Relaxed structures: Pna21 MgGeN2(120) on Cmcm KCuO2(010)

1 cell of MgGeN2(120) on 3 of KCuO2(010), with [001] along [001]; the film is strained by +4.7% and +0.7% in the plane and −1.3% along its normal. The learned potential PET-MAD placed the film on the substrate, for up to three pairs of terminations. DFT then relaxed up to 6 Å on each side of the interface, with the rest of the substrate held and the rest of the film rigid, and the same atoms of each slab alone.

The interface (24 Cu, 28 Ge, 24 K, 28 Mg, 56 N and 48 O atoms), relaxed in r2SCAN+rVV10:
208
Lattice="0 5.4063 0 -12.9031 0 0 0 0 56" pbc="T T F"
K -10.747 1.352 7.302
K -6.446 1.352 7.302
K -2.145 1.352 7.302
O -12.897 0.027 8.217
O -8.596 0.027 8.217
O -4.295 0.027 8.217
O -12.898 2.677 8.219
O -8.597 2.677 8.219
O -4.296 2.677 8.219
Cu -12.901 4.055 9.399
Cu -8.6 4.055 9.399
Cu -4.299 4.055 9.399
Cu -12.901 1.351 9.47
Cu -8.6 1.351 9.47
Cu -4.299 1.351 9.47
O -8.604 2.732 10.65
O -4.303 2.732 10.65
O -0.002 2.732 10.65
O -8.601 5.377 10.651
O -4.3 5.377 10.651
O 0.001 5.377 10.651
K -10.747 4.053 11.736
K -6.446 4.053 11.736
K -2.145 4.053 11.736
K -8.602 1.352 12.902
K -4.301 1.352 12.902
K 0 1.352 12.902
O -10.753 0.025 13.992
O -6.452 0.025 13.992
O -2.151 0.025 13.992
O -10.753 2.678 13.992
O -6.452 2.678 13.992
O -2.151 2.678 13.992
Cu -10.753 1.352 15.245
Cu -6.452 1.352 15.245
Cu -2.151 1.352 15.245
Cu -10.753 4.055 15.185
Cu -6.452 4.055 15.185
Cu -2.151 4.055 15.185
O -10.753 2.729 16.439
O -6.452 2.729 16.439
O -2.151 2.729 16.439
O -10.753 5.381 16.439
O -6.452 5.381 16.439
O -2.151 5.381 16.439
K -8.602 4.055 17.529
K -4.301 4.055 17.529
K 0 4.055 17.529
K -10.753 1.352 18.697
K -6.452 1.352 18.697
K -2.151 1.352 18.697
O -8.602 0.025 19.787
O -4.301 0.025 19.787
O 0 0.025 19.787
O -8.602 2.678 19.787
O -4.301 2.678 19.787
O 0 2.678 19.787
Cu -8.602 1.352 21.04
Cu -4.301 1.352 21.04
Cu 0 1.352 21.04
Cu -8.602 4.055 20.981
Cu -4.301 4.055 20.981
Cu 0 4.055 20.981
O -8.602 2.729 22.234
O -4.301 2.729 22.234
O 0 2.729 22.234
O -8.602 5.381 22.234
O -4.301 5.381 22.234
O 0 5.381 22.234
K -10.753 4.055 23.324
K -6.452 4.055 23.324
K -2.151 4.055 23.324
K -8.53 1.337 24.538
K -4.364 1.336 24.526
K -12.898 1.364 24.457
O -2.175 0.032 25.472
O -10.74 0.053 25.494
O -10.677 2.694 25.494
O -2.205 2.667 25.472
O -6.456 2.537 25.88
O -6.413 5.265 25.889
Cu -2.163 4.051 26.646
Cu -10.733 1.38 26.743
Cu -2.155 1.352 26.722
Cu -10.726 4.074 26.673
Cu -6.409 1.208 27.124
Cu -6.401 3.886 27.084
O -10.808 0.008 27.89
O -10.678 2.744 27.943
O -2.154 2.722 27.905
O -2.101 5.382 27.874
O -6.341 5.25 28.268
O -6.432 2.53 28.442
K -12.893 4.087 28.73
K -8.691 4.32 28.794
K -4.101 4.175 28.909
Mg -6.487 1.953 30.57
N -0.071 0.023 30.965
Mg -9.733 1.87 31.03
N -9.528 5.305 31.034
N -3.406 0.1 31.145
N -6.455 5.338 31.179
Ge -0.082 1.699 31.292
Ge -3.275 1.846 31.278
N -1.669 2.58 31.722
N -4.749 2.814 31.66
Mg -11.265 4.693 31.799
N -11.504 2.57 31.91
N -8.032 2.777 31.918
Ge -8.073 4.732 31.905
Ge -4.926 4.737 31.912
Mg -1.678 4.664 31.854
N -8.138 0.079 33.646
Ge -8.159 1.954 33.629
Ge -11.375 1.962 33.742
Mg -4.988 1.984 33.719
N -4.773 5.222 33.716
N -11.519 0.083 33.797
Mg -1.663 1.972 33.845
N -1.666 5.234 33.901
N -9.773 2.554 34.465
N -12.821 2.779 34.607
Mg -9.767 4.709 34.631
N -6.714 2.56 34.689
Mg -6.57 4.688 34.657
Ge -3.283 4.671 34.686
Ge -0.038 4.682 34.675
N -3.314 2.766 34.787
N -3.432 0.078 36.354
N -6.79 0.084 36.547
Mg -9.815 1.996 36.522
Ge -6.65 1.975 36.484
Ge -3.427 1.975 36.486
Mg -0.143 1.997 36.528
N -12.894 5.232 36.464
N -9.803 5.235 36.667
N -5.04 2.534 37.287
N -8.076 2.777 37.396
Mg -5.046 4.703 37.429
Mg -1.804 4.705 37.419
N -1.942 2.546 37.484
Ge -11.418 4.675 37.469
Ge -8.198 4.673 37.464
N -11.436 2.781 37.597
N -11.593 0.078 39.144
N -2.047 0.084 39.337
Ge -11.588 1.975 39.276
Mg -8.304 1.997 39.318
Mg -5.073 1.996 39.312
Ge -1.908 1.975 39.274
N -8.152 5.232 39.254
N -5.061 5.235 39.457
N -0.298 2.534 40.077
N -3.334 2.777 40.186
Mg -9.965 4.705 40.209
Mg -0.304 4.703 40.219
N -10.103 2.546 40.273
Ge -6.676 4.675 40.259
Ge -3.456 4.673 40.254
N -6.694 2.781 40.387
N -6.851 0.078 41.934
N -3.41 5.232 42.044
N -10.209 0.084 42.126
Ge -10.069 1.975 42.064
Ge -6.846 1.975 42.066
Mg -3.562 1.997 42.108
Mg -0.331 1.996 42.101
N -0.319 5.235 42.247
N -8.459 2.534 42.867
N -11.495 2.777 42.976
Ge -11.617 4.673 43.044
Mg -8.465 4.703 43.009
Mg -5.223 4.705 42.999
Ge -1.933 4.675 43.049
N -5.361 2.546 43.063
N -1.952 2.781 43.177
N -2.067 0.074 44.732
N -11.541 5.252 44.829
N -5.434 0.09 44.916
Mg -11.677 1.991 44.894
Mg -8.464 2.009 44.913
Ge -5.311 1.99 44.862
Ge -2.084 1.976 44.855
N -8.454 5.257 45.039
N -3.691 2.529 45.665
Mg -3.707 4.687 45.689
Mg -0.406 4.683 45.72
N -0.592 2.522 45.828
N -6.718 2.789 45.776
Ge -10.063 4.653 45.832
Ge -6.86 4.67 45.795
N -10.094 2.784 45.914
N -10.179 0.079 47.524
Ge -0.454 2.003 47.642
N -6.738 5.264 47.63
Ge -10.146 2.015 47.677
N -0.618 0.08 47.765
Mg -3.693 1.945 47.776
Mg -6.961 1.976 47.844
N -3.678 5.267 47.825
Ge -2.073 4.519 48.208
Ge -5.27 4.395 48.278
N -11.805 2.557 48.367
N -1.939 2.787 48.44
Mg -11.766 4.588 48.431
Mg -8.542 4.558 48.432
N -8.723 2.58 48.591
N -5.273 2.74 48.705

The strained slab of Pna21 MgGeN2(120) alone (28 Ge, 28 Mg and 56 N atoms), relaxed in r2SCAN+rVV10:
112
Lattice="0 5.4063 0 -12.9031 0 0 0 0 32" pbc="T T F"
N -0.074 0.048 7.061
N -9.528 5.3 7.178
N -3.407 0.086 7.326
Mg -9.709 1.87 7.318
Mg -6.492 1.891 7.331
N -6.45 5.277 7.402
Ge -0.08 1.706 7.48
Ge -3.28 1.824 7.54
N -1.677 2.574 7.943
Mg -11.288 4.691 7.915
N -4.737 2.786 8.002
Mg -1.654 4.66 7.989
N -11.507 2.571 8.139
Ge -8.108 4.726 8.087
Ge -4.895 4.71 8.116
N -8.075 2.784 8.241
N -8.16 0.078 9.857
Ge -8.192 1.948 9.931
N -4.762 5.222 9.935
N -11.532 0.08 9.988
Ge -11.394 1.961 9.965
Mg -4.942 1.976 10.038
Mg -1.651 1.976 10.062
N -1.661 5.231 10.101
N -9.801 2.551 10.726
N -12.825 2.781 10.842
N -6.712 2.554 10.934
Mg -9.79 4.708 10.85
Mg -6.576 4.694 10.869
Ge -3.269 4.678 10.909
Ge -0.038 4.684 10.895
N -3.286 2.773 11.034
N -3.423 0.077 12.589
Ge -6.64 1.975 12.719
Ge -3.417 1.975 12.72
N -12.884 5.231 12.698
N -6.78 0.084 12.781
Mg -9.805 1.996 12.756
Mg -0.133 1.996 12.762
N -9.793 5.234 12.902
N -5.03 2.533 13.522
N -8.066 2.776 13.631
N -1.932 2.545 13.718
Ge -11.408 4.674 13.704
Ge -8.188 4.672 13.699
Mg -5.036 4.703 13.664
Mg -1.794 4.705 13.654
N -11.426 2.781 13.832
N -11.583 0.077 15.379
Ge -11.578 1.975 15.51
Mg -5.063 1.996 15.546
Ge -1.898 1.975 15.509
N -8.142 5.231 15.488
N -2.038 0.084 15.571
Mg -8.294 1.996 15.552
N -5.051 5.234 15.692
N -0.288 2.533 16.312
N -3.324 2.776 16.421
Mg -9.955 4.705 16.444
N -10.093 2.545 16.508
Ge -6.666 4.674 16.494
Ge -3.446 4.672 16.488
Mg -0.294 4.703 16.454
N -6.684 2.781 16.622
N -6.841 0.077 18.169
Ge -10.059 1.975 18.299
Ge -6.836 1.975 18.3
Mg -3.552 1.996 18.342
Mg -0.321 1.996 18.336
N -3.4 5.231 18.278
N -10.199 0.084 18.361
N -0.309 5.234 18.482
N -8.449 2.533 19.102
N -11.485 2.776 19.21
Mg -8.455 4.703 19.244
Mg -5.213 4.705 19.234
N -5.351 2.545 19.298
Ge -11.607 4.672 19.278
Ge -1.923 4.674 19.284
N -1.942 2.781 19.412
N -2.057 0.074 20.967
Mg -11.668 1.991 21.129
Mg -8.454 2.009 21.147
Ge -5.301 1.99 21.096
Ge -2.075 1.976 21.09
N -11.531 5.252 21.064
N -5.424 0.09 21.15
N -8.444 5.257 21.274
N -3.681 2.529 21.9
Mg -3.697 4.687 21.924
N -6.708 2.789 22.011
Ge -6.85 4.67 22.03
Mg -0.397 4.683 21.955
N -0.582 2.521 22.063
N -10.084 2.784 22.149
Ge -10.053 4.652 22.066
N -10.169 0.078 23.758
Ge -10.136 2.015 23.911
Ge -0.444 2.003 23.877
N -6.728 5.264 23.865
N -0.608 0.079 24
Mg -3.684 1.945 24.01
Mg -6.951 1.976 24.079
N -3.669 5.267 24.059
Ge -2.063 4.519 24.443
Ge -5.26 4.395 24.513
N -11.795 2.557 24.602
N -1.929 2.786 24.675
Mg -11.756 4.588 24.666
Mg -8.532 4.558 24.666
N -8.713 2.579 24.826
N -5.263 2.74 24.94
